Relaxed structures from a DFT study of B on Ta's site in Ta2O5 (C2/c)

They can include metastable forms and reference structures, such as a clean host or a free molecule. Learned potentials proposed many of the starting structures, and made any amorphous part.

A periodic cell (BO50Ta19, charge +2), relaxed in HSE06:
70
Lattice="6.4114 -7.3006 0.0282 -7.7548 -2.4335 5.341 -5.068 -7.3006 -5.3974" pbc="T T T"
Ta -0.692 -13.401 -4.139
Ta -3.622 -10.916 -4.057
O -5.322 -6.626 -3.747
O -1.764 -14.914 -3.397
O -1.79 -10.038 -3.414
B -4.306 -6.089 -2.977
O -4.307 -9.474 -2.865
O 2.111 -12.03 -2.719
O -0.849 -12.366 -2.618
O -7.19 -9.998 -2.622
O -0.858 -7.611 -2.556
O -3.316 -11.754 -2.109
O -3.524 -6.857 -2.07
O 3.128 -9.419 -2.038
Ta -1.37 -10.821 -1.544
Ta -7.846 -8.518 -1.522
Ta -1.463 -6.104 -1.478
Ta -4.189 -13.195 -1.369
O 0.37 -10.198 -1.36
O -6.098 -7.826 -1.361
O 0.299 -5.409 -1.417
O -6.051 -12.793 -1.33
Ta -4.344 -8.582 -1.283
Ta 2.104 -6.048 -1.255
Ta 2.155 -10.919 -1.208
O -2.469 -9.359 -0.753
O -2.563 -14.271 -0.737
O -8.887 -11.793 -0.719
O 3.986 -6.969 -0.662
O -2.446 -4.524 -0.733
O -4.969 -10.065 -0.184
O 1.456 -7.526 -0.131
O -4.96 -5.104 -0.14
O 1.457 -2.565 -0.143
O -1.506 -11.866 0.027
O -7.852 -14.356 0.058
O -7.814 -9.457 0.064
O -1.504 -7.032 0.066
O -1.442 -2.176 0.081
O -4.034 -12.615 0.607
O -3.975 -7.658 0.638
O 2.447 -5.158 0.634
O -3.948 -2.759 0.629
O -10.284 -9.869 0.659
O -10.517 -8.477 0.957
Ta -8.491 -6.017 1.072
Ta -8.475 -10.932 1.168
Ta -2.131 -8.54 1.23
O -6.755 -6.763 1.247
Ta -2.098 -3.675 1.216
O -6.746 -11.663 1.326
O -0.338 -9.185 1.296
O -0.322 -4.34 1.297
Ta -4.972 -10.971 1.422
Ta 1.435 -8.491 1.422
Ta -4.962 -6.123 1.382
O -9.507 -7.86 1.73
O -3.129 -10.1 1.939
O -3.126 -5.197 1.978
O -5.613 -9.487 2.531
O -5.652 -4.583 2.492
O 0.767 -7.065 2.609
O -8.603 -5.183 2.697
O -2.154 -7.556 2.767
O -4.641 -6.942 3.326
O -4.616 -2.075 3.306
Ta -2.78 -10.945 3.9
Ta -2.793 -6.064 3.91
O -1.026 -10.225 3.962
Ta -5.651 -3.592 3.993

A periodic cell (BO50Ta19, charge +1, net moment 1 μB), relaxed in HSE06:
70
Lattice="6.4114 -7.3006 0.0282 -7.7548 -2.4335 5.341 -5.068 -7.3006 -5.3974" pbc="T T T"
Ta -0.714 -13.395 -4.111
Ta -3.625 -10.912 -4.059
O -5.404 -6.659 -3.698
O -1.78 -14.918 -3.355
O -1.801 -10.031 -3.433
B -4.172 -6.15 -3.174
O -4.321 -9.466 -2.877
O 2.177 -12.062 -2.802
O -0.866 -12.353 -2.605
O -7.22 -9.988 -2.597
O -0.861 -7.57 -2.609
O -3.319 -11.749 -2.107
O -3.492 -6.888 -2.112
O 3.176 -9.424 -2.033
Ta -1.403 -6.02 -1.555
Ta -1.367 -10.849 -1.479
Ta -7.884 -8.515 -1.49
O 0.402 -10.226 -1.39
Ta -4.16 -13.2 -1.347
O -6.028 -12.804 -1.294
Ta 2.183 -10.97 -1.297
Ta -4.324 -8.54 -1.312
O -6.126 -7.868 -1.307
O 0.363 -5.391 -1.319
Ta 2.151 -6.044 -1.246
O -2.484 -9.349 -0.758
O -2.58 -14.282 -0.68
O -8.889 -11.793 -0.713
O -2.438 -4.501 -0.695
O 3.983 -6.934 -0.647
O -4.968 -10.049 -0.189
O -4.927 -5.12 -0.188
O 1.448 -2.618 -0.191
O 1.476 -7.528 -0.117
O -1.494 -11.859 0.019
O -1.516 -7.015 0.047
O -7.851 -14.35 0.07
O -7.991 -9.473 0.098
O -1.438 -2.132 0.105
O -3.997 -12.571 0.629
O -10.595 -9.975 0.646
O -3.98 -7.654 0.62
O -3.953 -2.755 0.622
O 2.448 -5.157 0.661
O -11.054 -8.756 0.805
Ta -8.413 -11.016 1.196
Ta -2.092 -8.46 1.175
O -6.721 -6.742 1.249
Ta -8.514 -6.069 1.217
Ta -2.119 -3.645 1.219
O -6.705 -11.671 1.348
O -0.331 -9.187 1.283
O -0.335 -4.315 1.314
Ta -4.891 -10.92 1.417
Ta 1.447 -8.511 1.412
Ta -4.945 -6.113 1.352
O -3.14 -10.041 1.945
O -3.118 -5.18 1.993
O -9.315 -7.511 2.08
O -5.654 -4.574 2.427
O -5.628 -9.482 2.544
O 0.784 -7.065 2.634
O -8.47 -5.011 2.72
O -2.133 -7.535 2.763
O -4.621 -6.932 3.319
O -4.643 -2.094 3.318
Ta -2.755 -10.909 3.916
Ta -2.77 -6.075 3.912
O -0.998 -10.181 3.996
Ta -5.658 -3.634 3.953

A periodic cell (BO50Ta19), relaxed in HSE06:
70
Lattice="6.4114 -7.3006 0.0282 -7.7548 -2.4335 5.341 -5.068 -7.3006 -5.3974" pbc="T T T"
Ta -0.679 -13.417 -4.101
Ta -3.641 -10.924 -4.061
O -5.386 -6.687 -3.731
O -1.785 -14.919 -3.363
O -1.823 -10.04 -3.43
B -4.058 -6.214 -3.338
O 2.221 -12.101 -2.866
O -4.333 -9.474 -2.871
O -0.855 -12.364 -2.598
O -7.223 -9.983 -2.594
O -0.848 -7.573 -2.577
O -3.323 -11.758 -2.098
O 3.16 -9.445 -2.054
O -3.447 -6.912 -2.149
Ta -1.364 -10.846 -1.497
Ta -7.879 -8.498 -1.491
Ta -1.411 -6.033 -1.534
Ta 2.187 -11.034 -1.362
O 0.416 -10.251 -1.424
Ta -4.165 -13.206 -1.345
O -6.03 -12.808 -1.286
Ta -4.314 -8.514 -1.324
O -6.12 -7.852 -1.323
O 0.361 -5.405 -1.279
Ta 2.143 -6.044 -1.226
O -2.48 -9.341 -0.765
O -2.559 -14.255 -0.675
O -8.886 -11.813 -0.721
O -2.458 -4.51 -0.689
O 3.97 -6.935 -0.637
O -4.966 -10.023 -0.184
O -4.937 -5.117 -0.19
O 1.415 -2.682 -0.219
O 1.469 -7.539 -0.105
O -1.485 -11.828 0.022
O -7.85 -14.358 0.079
O -7.949 -9.427 0.101
O -1.521 -7.006 0.076
O -1.459 -2.137 0.088
O -4.003 -12.559 0.63
O -10.488 -10.137 0.627
O -3.986 -7.628 0.624
O -3.963 -2.757 0.626
O 2.445 -5.165 0.673
O -10.918 -8.764 0.809
Ta -8.53 -10.946 1.176
Ta -2.124 -8.464 1.193
Ta -8.509 -6.042 1.212
Ta -2.138 -3.633 1.22
O -6.763 -11.613 1.3
O -0.349 -9.182 1.288
O -6.719 -6.712 1.252
O -0.357 -4.312 1.323
Ta -4.97 -10.924 1.403
Ta 1.439 -8.536 1.414
Ta -4.953 -6.068 1.383
O -3.171 -10.024 1.953
O -3.112 -5.178 1.997
O -9.254 -7.448 2.154
O -5.625 -4.568 2.496
O -5.644 -9.485 2.563
O 0.782 -7.073 2.647
O -8.449 -4.963 2.702
O -2.14 -7.536 2.775
O -4.618 -6.944 3.326
O -4.645 -2.083 3.337
Ta -2.786 -10.909 3.895
Ta -2.779 -6.065 3.934
O -1.035 -10.158 4.012
Ta -5.699 -3.585 4.039

A periodic cell (BO50Ta19, charge -1, net moment 1 μB), relaxed in HSE06:
70
Lattice="6.4114 -7.3006 0.0282 -7.7548 -2.4335 5.341 -5.068 -7.3006 -5.3974" pbc="T T T"
O 1.09 -13.684 -4.074
Ta -0.787 -13.4 -4.149
B 1.992 -12.639 -4.13
Ta -3.647 -10.99 -3.904
O -1.752 -14.956 -3.36
O -1.78 -10.089 -3.384
O 2.114 -11.881 -2.962
O -4.286 -9.483 -2.829
O -0.843 -12.438 -2.582
O -7.216 -10.011 -2.62
O -0.744 -7.634 -2.574
O -3.323 -11.862 -2.011
O 3.154 -9.431 -1.991
O -3.252 -7.011 -1.84
Ta -1.526 -6.134 -1.554
Ta -7.863 -8.53 -1.466
O -6.068 -12.705 -1.387
Ta -1.446 -10.971 -1.417
O 0.364 -10.311 -1.384
O -6.097 -7.844 -1.379
Ta 2.144 -10.993 -1.319
Ta -4.285 -8.482 -1.287
O 0.335 -5.443 -1.305
Ta -4.325 -13.451 -1.164
Ta 2.082 -6.052 -1.241
O -8.827 -11.848 -0.773
O -2.476 -14.308 -0.654
O -2.459 -9.428 -0.686
O -2.464 -4.528 -0.713
O 3.976 -6.957 -0.644
O -4.928 -5.172 -0.207
O -4.963 -9.991 -0.135
O 1.48 -7.565 -0.084
O 1.493 -2.642 -0.054
O -5.107 -14.752 0.077
O -7.947 -14.273 0.081
O -1.391 -11.916 0.111
O -7.943 -9.509 0.099
O -1.42 -7.03 0.139
O -1.455 -2.15 0.118
O -10.269 -10.187 0.582
O -3.975 -2.796 0.619
O -3.886 -12.479 0.676
O -3.957 -7.677 0.686
O 2.448 -5.207 0.691
Ta -8.455 -11.062 1.224
Ta -2.08 -8.479 1.199
Ta -2.132 -3.659 1.198
O -6.673 -11.701 1.29
O -0.317 -9.244 1.321
O -6.715 -6.793 1.285
Ta -8.518 -6.123 1.261
O -0.345 -4.34 1.314
Ta -4.912 -10.928 1.418
Ta 1.441 -8.553 1.442
Ta -4.959 -6.111 1.378
O -3.116 -10.063 2.011
O -3.119 -5.214 1.956
O -9.333 -7.58 2.085
O -5.619 -4.635 2.507
O -5.638 -9.508 2.566
O 0.795 -7.121 2.662
O -2.112 -7.585 2.8
O -8.473 -5.08 2.779
O -4.635 -6.974 3.32
O -4.624 -2.135 3.352
Ta -2.768 -10.92 3.91
Ta -2.786 -6.075 3.89
O -0.992 -10.244 4.028
Ta -5.648 -3.667 4.069

A periodic cell (BO50Ta19, charge -2), relaxed in HSE06:
70
Lattice="6.4114 -7.3006 0.0282 -7.7548 -2.4335 5.341 -5.068 -7.3006 -5.3974" pbc="T T T"
O 1.107 -13.703 -4.07
Ta -0.775 -13.412 -4.136
B 1.998 -12.649 -4.136
Ta -3.632 -10.985 -3.926
O -1.747 -14.955 -3.387
O -1.784 -10.115 -3.381
O 2.114 -11.886 -2.963
O -4.269 -9.489 -2.831
O -0.827 -12.455 -2.569
O -7.195 -10.007 -2.634
O -0.756 -7.631 -2.556
O -3.313 -11.884 -1.991
O 3.141 -9.435 -2.001
O -3.254 -7.004 -1.83
Ta -7.845 -8.542 -1.467
Ta -1.522 -6.141 -1.541
O -6.057 -12.711 -1.384
Ta -1.447 -10.971 -1.431
O 0.364 -10.319 -1.38
O -6.079 -7.821 -1.422
Ta 2.14 -11.003 -1.315
Ta -4.289 -8.478 -1.282
O 0.338 -5.452 -1.291
Ta -4.314 -13.452 -1.171
Ta 2.087 -6.063 -1.228
O -8.814 -11.863 -0.783
O -2.449 -9.426 -0.689
O -2.463 -4.524 -0.712
O -2.474 -14.317 -0.648
O 3.981 -6.961 -0.644
O -4.928 -5.162 -0.191
O -4.948 -9.983 -0.131
O 1.485 -7.574 -0.076
O 1.456 -2.769 -0.123
O -5.102 -14.765 0.072
O -7.927 -14.286 0.088
O -1.402 -11.916 0.107
O -7.788 -9.486 0.083
O -1.425 -7.027 0.149
O -1.458 -2.159 0.101
O -10.218 -10.243 0.523
O -3.974 -2.8 0.612
O -3.903 -12.485 0.685
O -3.962 -7.66 0.698
O 2.466 -5.23 0.709
Ta -8.575 -10.983 1.187
Ta -2.112 -8.481 1.204
Ta -2.114 -3.669 1.195
O -6.721 -11.662 1.261
O -0.331 -9.235 1.321
O -6.718 -6.777 1.295
Ta -8.521 -6.123 1.257
O -0.343 -4.353 1.337
Ta -4.986 -10.955 1.411
Ta 1.435 -8.577 1.45
Ta -4.974 -6.056 1.432
O -3.125 -10.06 2.015
O -3.091 -5.221 1.961
O -9.331 -7.576 2.096
O -5.639 -9.511 2.577
O -5.577 -4.62 2.556
O 0.798 -7.125 2.66
O -2.103 -7.596 2.813
O -8.472 -5.075 2.77
O -4.621 -6.989 3.333
O -4.596 -2.123 3.334
Ta -2.766 -10.92 3.893
Ta -2.772 -6.084 3.904
O -0.997 -10.248 4.053
Ta -5.634 -3.628 4.188

A periodic cell (BO50Ta19, charge +4), relaxed in HSE06:
70
Lattice="6.4114 -7.3006 0.0282 -7.7548 -2.4335 5.341 -5.068 -7.3006 -5.3974" pbc="T T T"
Ta -0.487 -13.53 -4.118
Ta -3.522 -10.936 -4.099
O -5.223 -7.05 -3.945
B -3.964 -7.762 -3.636
O -1.794 -10.077 -3.414
O -1.769 -14.896 -3.339
O -4.234 -9.103 -3.04
O -0.703 -12.423 -2.626
O -1.065 -7.521 -2.594
O -7.178 -9.959 -2.528
O -3.445 -7.054 -2.323
O -3.305 -11.657 -2.071
O 3.091 -9.492 -2.055
Ta -1.313 -10.872 -1.586
Ta -7.892 -8.425 -1.477
O 0.448 -10.243 -1.435
Ta -1.417 -6.02 -1.445
Ta -4.194 -13.068 -1.253
O -6.061 -12.739 -1.263
O -6.102 -7.843 -1.294
O 0.328 -5.4 -1.34
Ta 2.151 -6.056 -1.18
Ta -4.404 -8.706 -1.072
Ta 2.178 -10.786 -0.837
O -2.52 -14.156 -0.707
O -8.9 -11.818 -0.692
O -2.475 -9.395 -0.735
O -2.517 -4.51 -0.722
O 3.97 -6.979 -0.61
O 1.382 -2.76 -0.277
O -5.069 -10.184 -0.215
O -4.953 -5.14 -0.194
O 1.453 -7.526 -0.072
O -1.409 -11.791 0.039
O -7.784 -14.444 0.081
O -8.037 -9.374 0.128
O -1.533 -7.004 0.074
O -1.518 -2.214 0.097
O -4.899 -14.816 0.417
O -3.948 -12.447 0.648
O -4.01 -7.673 0.565
O -10.665 -10.243 0.712
O 2.467 -5.161 0.656
O -4.011 -2.713 0.773
Ta -8.585 -10.89 1.135
Ta -8.413 -5.907 1.118
Ta -2.119 -8.543 1.223
O -0.342 -9.163 1.338
O -6.729 -6.747 1.296
O -6.838 -11.596 1.372
Ta -2 -3.655 1.355
Ta -4.96 -6.047 1.454
O -0.26 -4.3 1.464
Ta -5.056 -10.973 1.557
Ta 1.36 -8.323 1.581
O -11.074 -7.453 1.573
O -9.597 -7.449 1.929
O -3.183 -10.05 2.001
O -3.098 -5.172 2
O -5.626 -4.558 2.497
O -5.652 -9.463 2.565
O 0.722 -6.949 2.69
O -8.494 -5.063 2.741
O -2.151 -7.523 2.751
O -4.621 -6.958 3.32
O -4.659 -2.041 3.38
Ta -2.758 -10.942 3.914
O -1.034 -10.204 4.013
Ta -2.77 -6.105 3.952
Ta -5.679 -3.596 4.085

A periodic cell (BO50Ta19, charge +4), relaxed in DD-RSH-CAM:
70
Lattice="6.4114 -7.3006 0.0282 -7.7548 -2.4335 5.341 -5.068 -7.3006 -5.3974" pbc="T T T"
O -3.027 -7.464 -4.478
Ta -0.537 -13.485 -4.139
Ta -3.532 -10.867 -4.074
O -5.296 -6.902 -3.813
O -1.809 -10.008 -3.408
B -4.071 -7.548 -3.363
O -1.781 -14.877 -3.316
O -4.249 -8.969 -3.02
O -0.837 -12.378 -2.653
O -7.226 -9.94 -2.564
O -0.919 -7.567 -2.629
O -3.342 -11.585 -2.085
O -3.5 -6.998 -2.106
O 3.117 -9.474 -2.041
Ta -1.32 -10.866 -1.569
Ta -7.908 -8.438 -1.472
Ta -1.585 -6.158 -1.505
O 0.45 -10.284 -1.449
O 0.209 -5.464 -1.418
Ta -4.198 -13.021 -1.279
O -6.07 -12.788 -1.278
O -6.132 -7.909 -1.22
Ta 2.005 -6.005 -1.22
Ta -4.356 -8.618 -1.078
Ta 2.205 -10.779 -0.866
O -2.585 -14.174 -0.701
O -8.931 -11.796 -0.692
O -2.468 -9.394 -0.689
O -2.527 -4.524 -0.703
O 3.993 -6.974 -0.579
O -4.986 -10.149 -0.182
O -4.957 -5.118 -0.18
O 1.417 -2.571 -0.182
O 1.469 -7.48 -0.074
O -1.454 -11.821 0.015
O -7.836 -14.397 0.082
O -8.094 -9.428 0.097
O -1.559 -7.039 0.076
O -1.505 -2.216 0.096
O -10.759 -8.575 0.364
O -3.974 -12.494 0.631
O -4.001 -7.654 0.613
O 2.369 -5.072 0.588
O -4.001 -2.685 0.731
Ta -8.44 -5.921 1.132
Ta -8.423 -10.964 1.154
Ta -2.076 -8.552 1.227
O -6.734 -11.64 1.339
O -10.837 -7.691 1.33
O -6.735 -6.721 1.283
Ta -2.02 -3.649 1.332
O -0.31 -9.136 1.351
Ta -4.952 -6.09 1.393
Ta -4.955 -10.925 1.54
O -0.263 -4.218 1.48
Ta 1.394 -8.284 1.572
O -9.579 -7.503 1.923
O -3.154 -10.052 2.006
O -3.125 -5.162 2.01
O -5.668 -4.554 2.423
O -5.64 -9.469 2.569
O 0.746 -6.922 2.678
O -8.53 -5.055 2.72
O -2.174 -7.532 2.757
O -4.664 -6.934 3.314
O -4.665 -2.055 3.325
Ta -2.758 -10.917 3.949
Ta -2.8 -6.121 3.918
Ta -5.65 -3.641 3.943
O -1.014 -10.237 3.997

A periodic cell (BO50Ta19, charge +3, net moment 1 μB), relaxed in DD-RSH-CAM:
70
Lattice="6.4114 -7.3006 0.0282 -7.7548 -2.4335 5.341 -5.068 -7.3006 -5.3974" pbc="T T T"
Ta -0.743 -13.381 -4.15
Ta -3.623 -10.907 -4.057
O -5.411 -6.62 -3.644
O -1.779 -14.92 -3.366
O -1.776 -10.017 -3.428
O -4.287 -9.473 -2.87
B -4.482 -6.09 -2.801
O 2.05 -12.05 -2.657
O -0.891 -12.343 -2.634
O -7.21 -9.999 -2.632
O -0.913 -7.601 -2.612
O -3.318 -11.74 -2.127
O 3.153 -9.445 -2.041
O -3.6 -6.868 -2.046
Ta -1.355 -10.803 -1.572
Ta -7.856 -8.522 -1.544
Ta -1.467 -6.125 -1.477
Ta -4.175 -13.173 -1.377
O 0.379 -10.197 -1.367
O 0.295 -5.462 -1.42
O -6.046 -12.829 -1.331
Ta -4.344 -8.635 -1.269
O -6.114 -7.901 -1.318
Ta 2.104 -6.066 -1.261
Ta 2.161 -10.905 -1.169
O -2.474 -9.368 -0.751
O -2.541 -14.251 -0.735
O -8.893 -11.791 -0.707
O -2.44 -4.545 -0.727
O 3.993 -6.986 -0.647
O -4.966 -10.098 -0.174
O 1.477 -7.527 -0.116
O -4.93 -5.113 -0.13
O 1.487 -2.518 -0.114
O -7.864 -14.37 0.043
O -1.473 -11.821 0.014
O -1.503 -7.053 0.05
O -7.937 -9.487 0.055
O -1.446 -2.199 0.078
O -3.995 -12.594 0.584
O -3.963 -7.69 0.622
O 2.438 -5.151 0.617
O -3.947 -2.759 0.634
O -10.334 -9.572 0.724
O -10.392 -8.318 0.844
Ta -8.437 -5.949 1.044
Ta -8.372 -10.99 1.165
Ta -2.115 -8.55 1.217
O -6.737 -6.76 1.216
Ta -2.098 -3.684 1.217
O -0.332 -9.171 1.299
O -0.316 -4.314 1.293
O -6.696 -11.687 1.353
Ta -4.903 -10.969 1.445
Ta 1.434 -8.476 1.434
Ta -4.937 -6.172 1.352
O -9.505 -7.768 1.741
O -3.12 -10.099 1.945
O -3.131 -5.202 1.991
O -5.685 -4.628 2.421
O -5.598 -9.512 2.538
O 0.789 -7.068 2.623
O -2.163 -7.561 2.748
O -8.585 -5.16 2.678
O -4.646 -6.958 3.312
O -4.639 -2.111 3.31
Ta -2.764 -10.96 3.915
O -1.005 -10.281 3.949
Ta -2.783 -6.094 3.886
Ta -5.639 -3.676 3.898

A periodic cell (BO50Ta19, charge +2), relaxed in DD-RSH-CAM:
70
Lattice="6.4114 -7.3006 0.0282 -7.7548 -2.4335 5.341 -5.068 -7.3006 -5.3974" pbc="T T T"
Ta -0.699 -13.392 -4.139
Ta -3.616 -10.907 -4.047
O -5.342 -6.611 -3.718
O -1.767 -14.903 -3.388
O -1.786 -10.029 -3.406
B -4.332 -6.092 -2.945
O -4.293 -9.485 -2.843
O 2.11 -12.043 -2.689
O -0.865 -12.354 -2.633
O -7.205 -9.987 -2.645
O -0.872 -7.61 -2.564
O -3.317 -11.76 -2.117
O -3.547 -6.868 -2.065
O 3.127 -9.431 -2.047
Ta -1.372 -10.82 -1.551
Ta -7.853 -8.525 -1.534
Ta -1.463 -6.107 -1.489
Ta -4.183 -13.193 -1.373
O 0.371 -10.227 -1.358
O -6.103 -7.861 -1.363
O 0.301 -5.441 -1.416
O -6.047 -12.827 -1.328
Ta -4.345 -8.587 -1.274
Ta 2.16 -10.92 -1.195
Ta 2.109 -6.054 -1.248
O -2.568 -14.274 -0.732
O -8.879 -11.801 -0.713
O -2.47 -9.371 -0.741
O 3.994 -6.979 -0.651
O -2.445 -4.532 -0.728
O -4.959 -10.056 -0.165
O 1.474 -7.521 -0.119
O -4.94 -5.094 -0.118
O 1.476 -2.541 -0.114
O -7.864 -14.368 0.043
O -1.515 -11.874 0.006
O -7.825 -9.464 0.045
O -1.524 -7.042 0.041
O -1.454 -2.192 0.056
O -4.026 -12.598 0.591
O -3.977 -7.653 0.633
O 2.439 -5.146 0.623
O -3.948 -2.749 0.621
O -10.266 -9.85 0.659
O -10.503 -8.485 0.972
Ta -8.491 -6.01 1.056
Ta -8.478 -10.921 1.162
Ta -2.137 -8.535 1.22
O -6.75 -6.729 1.24
Ta -2.099 -3.672 1.207
O -6.745 -11.623 1.328
O -0.339 -9.149 1.295
O -0.32 -4.306 1.294
Ta -4.967 -10.965 1.429
Ta 1.437 -8.481 1.427
Ta -4.953 -6.12 1.388
O -9.505 -7.871 1.726
O -3.128 -10.088 1.947
O -3.121 -5.191 1.988
O -5.593 -9.493 2.55
O -5.633 -4.596 2.512
O 0.785 -7.063 2.61
O -2.165 -7.547 2.749
O -8.62 -5.176 2.671
O -4.638 -6.95 3.32
O -4.619 -2.081 3.296
Ta -2.784 -10.951 3.889
O -1.024 -10.267 3.947
Ta -2.792 -6.073 3.903
Ta -5.643 -3.6 3.995

A periodic cell (BO50Ta19, charge +1, net moment 1 μB), relaxed in DD-RSH-CAM:
70
Lattice="6.4114 -7.3006 0.0282 -7.7548 -2.4335 5.341 -5.068 -7.3006 -5.3974" pbc="T T T"
Ta -0.722 -13.388 -4.114
Ta -3.622 -10.906 -4.047
O -5.421 -6.646 -3.68
O -1.799 -10.019 -3.431
O -1.782 -14.91 -3.348
B -4.198 -6.157 -3.144
O -4.308 -9.477 -2.855
O 2.174 -12.082 -2.775
O -0.878 -12.338 -2.627
O -7.235 -9.977 -2.621
O -0.887 -7.554 -2.634
O -3.317 -11.754 -2.114
O -3.521 -6.902 -2.107
O 3.178 -9.439 -2.044
Ta -1.396 -6.022 -1.566
Ta -1.366 -10.846 -1.492
Ta -7.888 -8.519 -1.503
O 0.406 -10.253 -1.393
Ta -4.149 -13.2 -1.349
O -6.023 -12.84 -1.29
Ta 2.191 -10.975 -1.285
Ta -4.327 -8.55 -1.301
O -6.13 -7.904 -1.308
O 0.365 -5.429 -1.32
Ta 2.158 -6.05 -1.238
O -2.578 -14.283 -0.676
O -8.881 -11.804 -0.707
O -2.482 -9.357 -0.746
O -2.437 -4.509 -0.691
O 3.986 -6.943 -0.639
O -4.958 -10.045 -0.168
O -4.909 -5.108 -0.163
O 1.463 -2.608 -0.169
O 1.496 -7.523 -0.103
O -1.496 -11.861 -0.007
O -1.532 -7.022 0.027
O -7.86 -14.363 0.052
O -8.012 -9.48 0.076
O -1.449 -2.144 0.08
O -3.985 -12.553 0.621
O -3.982 -7.647 0.618
O 2.441 -5.145 0.649
O -3.95 -2.746 0.614
O -10.629 -9.975 0.66
O -11.07 -8.778 0.827
Ta -8.413 -11.009 1.183
Ta -2.096 -8.452 1.16
O -6.714 -6.707 1.245
Ta -8.509 -6.056 1.204
Ta -2.119 -3.643 1.207
O -0.331 -9.149 1.278
O -0.335 -4.28 1.309
O -6.706 -11.634 1.351
Ta -4.88 -10.916 1.428
Ta 1.45 -8.504 1.418
Ta -4.937 -6.11 1.361
O -3.144 -10.03 1.952
O -3.113 -5.171 2
O -9.295 -7.486 2.094
O -5.639 -4.586 2.454
O -5.61 -9.492 2.566
O 0.802 -7.066 2.639
O -2.143 -7.526 2.743
O -8.478 -4.99 2.691
O -4.616 -6.943 3.315
O -4.644 -2.101 3.311
Ta -2.755 -10.912 3.906
Ta -2.766 -6.085 3.901
O -0.996 -10.215 3.987
Ta -5.651 -3.64 3.965

A periodic cell (BO50Ta19), relaxed in DD-RSH-CAM:
70
Lattice="6.4114 -7.3006 0.0282 -7.7548 -2.4335 5.341 -5.068 -7.3006 -5.3974" pbc="T T T"
Ta -0.68 -13.411 -4.107
Ta -3.635 -10.915 -4.056
O -5.395 -6.677 -3.721
O -1.783 -14.909 -3.354
O -1.82 -10.031 -3.425
B -4.069 -6.227 -3.315
O 2.228 -12.126 -2.833
O -4.319 -9.488 -2.848
O -0.869 -12.354 -2.619
O -7.24 -9.97 -2.618
O -0.87 -7.556 -2.601
O -3.325 -11.77 -2.109
O 3.161 -9.457 -2.062
O -3.47 -6.93 -2.134
Ta -1.364 -10.845 -1.507
Ta -7.888 -8.503 -1.501
Ta -1.409 -6.034 -1.546
Ta 2.193 -11.04 -1.353
O 0.416 -10.282 -1.428
Ta -4.158 -13.211 -1.338
O -6.025 -12.837 -1.286
Ta -4.317 -8.523 -1.314
O -6.126 -7.887 -1.326
O 0.363 -5.439 -1.283
Ta 2.153 -6.046 -1.215
O -2.483 -9.351 -0.757
O -2.561 -14.257 -0.671
O -8.878 -11.822 -0.715
O -2.458 -4.516 -0.686
O 3.975 -6.94 -0.629
O -4.955 -10.019 -0.162
O -4.919 -5.105 -0.167
O 1.431 -2.669 -0.202
O 1.49 -7.529 -0.087
O -1.496 -11.835 -0.007
O -7.86 -14.369 0.062
O -7.969 -9.438 0.079
O -1.539 -7.014 0.052
O -1.473 -2.148 0.061
O -4.001 -12.548 0.623
O -10.492 -10.135 0.629
O -3.99 -7.622 0.623
O -3.962 -2.749 0.624
O 2.438 -5.151 0.664
O -10.923 -8.779 0.844
Ta -8.534 -10.942 1.167
Ta -2.128 -8.456 1.18
O -6.716 -6.677 1.249
Ta -8.512 -6.034 1.2
Ta -2.142 -3.627 1.209
O -6.765 -11.578 1.304
O -0.347 -9.146 1.285
O -0.355 -4.277 1.315
Ta -4.966 -10.921 1.413
Ta 1.442 -8.529 1.419
Ta -4.947 -6.065 1.393
O -3.174 -10.013 1.96
O -3.108 -5.169 2.003
O -9.232 -7.425 2.166
O -5.611 -4.577 2.517
O -5.624 -9.494 2.585
O 0.801 -7.072 2.653
O -8.464 -4.944 2.675
O -2.15 -7.523 2.751
O -4.614 -6.949 3.324
O -4.65 -2.09 3.328
Ta -2.788 -10.908 3.885
Ta -2.776 -6.073 3.927
O -1.032 -10.191 4.005
Ta -5.694 -3.588 4.046

A periodic cell (BO50Ta19, charge -1, net moment 1 μB), relaxed in DD-RSH-CAM:
70
Lattice="6.4114 -7.3006 0.0282 -7.7548 -2.4335 5.341 -5.068 -7.3006 -5.3974" pbc="T T T"
Ta -0.8 -13.387 -4.156
O 1.075 -13.64 -4.074
B 1.984 -12.621 -4.12
Ta -3.645 -10.98 -3.901
O -1.776 -10.079 -3.383
O -1.753 -14.943 -3.35
O 2.119 -11.876 -2.945
O -4.269 -9.493 -2.811
O -0.86 -12.426 -2.6
O -7.234 -10.002 -2.639
O -0.761 -7.626 -2.6
O -3.324 -11.869 -2.019
O 3.158 -9.44 -1.996
O -3.25 -7.025 -1.83
Ta -1.533 -6.142 -1.562
Ta -7.867 -8.538 -1.469
O -6.071 -12.735 -1.387
Ta -1.451 -10.973 -1.424
O 0.361 -10.338 -1.384
O -6.097 -7.88 -1.375
Ta 2.144 -10.994 -1.311
Ta -4.283 -8.49 -1.278
O 0.336 -5.483 -1.308
Ta -4.325 -13.454 -1.156
Ta 2.083 -6.06 -1.236
O -8.827 -11.859 -0.768
O -2.456 -9.433 -0.677
O -2.47 -4.536 -0.708
O -2.481 -14.32 -0.643
O 3.979 -6.964 -0.636
O -4.915 -5.164 -0.192
O -4.943 -9.986 -0.114
O 1.497 -7.556 -0.062
O 1.507 -2.639 -0.043
O -5.106 -14.732 0.099
O -7.965 -14.279 0.06
O -1.406 -11.924 0.09
O -7.948 -9.525 0.079
O -1.43 -7.038 0.124
O -1.47 -2.161 0.099
O -10.268 -10.184 0.573
O -3.975 -2.787 0.616
O -3.884 -12.473 0.669
O -3.953 -7.673 0.68
O 2.445 -5.198 0.683
Ta -8.449 -11.061 1.213
Ta -2.078 -8.475 1.192
Ta -2.135 -3.655 1.191
O -6.668 -11.675 1.294
O -0.311 -9.211 1.325
O -6.713 -6.762 1.282
Ta -8.517 -6.116 1.255
O -0.345 -4.304 1.313
Ta -4.902 -10.927 1.427
Ta -4.954 -6.113 1.378
Ta 1.447 -8.546 1.453
O -3.115 -10.055 2.019
O -3.122 -5.207 1.961
O -9.316 -7.559 2.104
O -5.607 -4.648 2.516
O -5.621 -9.521 2.584
O 0.808 -7.131 2.685
O -2.125 -7.575 2.78
O -8.484 -5.066 2.759
O -4.637 -6.984 3.311
O -4.626 -2.149 3.349
Ta -2.771 -10.924 3.905
Ta -2.789 -6.081 3.879
O -0.99 -10.281 4.026
Ta -5.646 -3.683 4.067
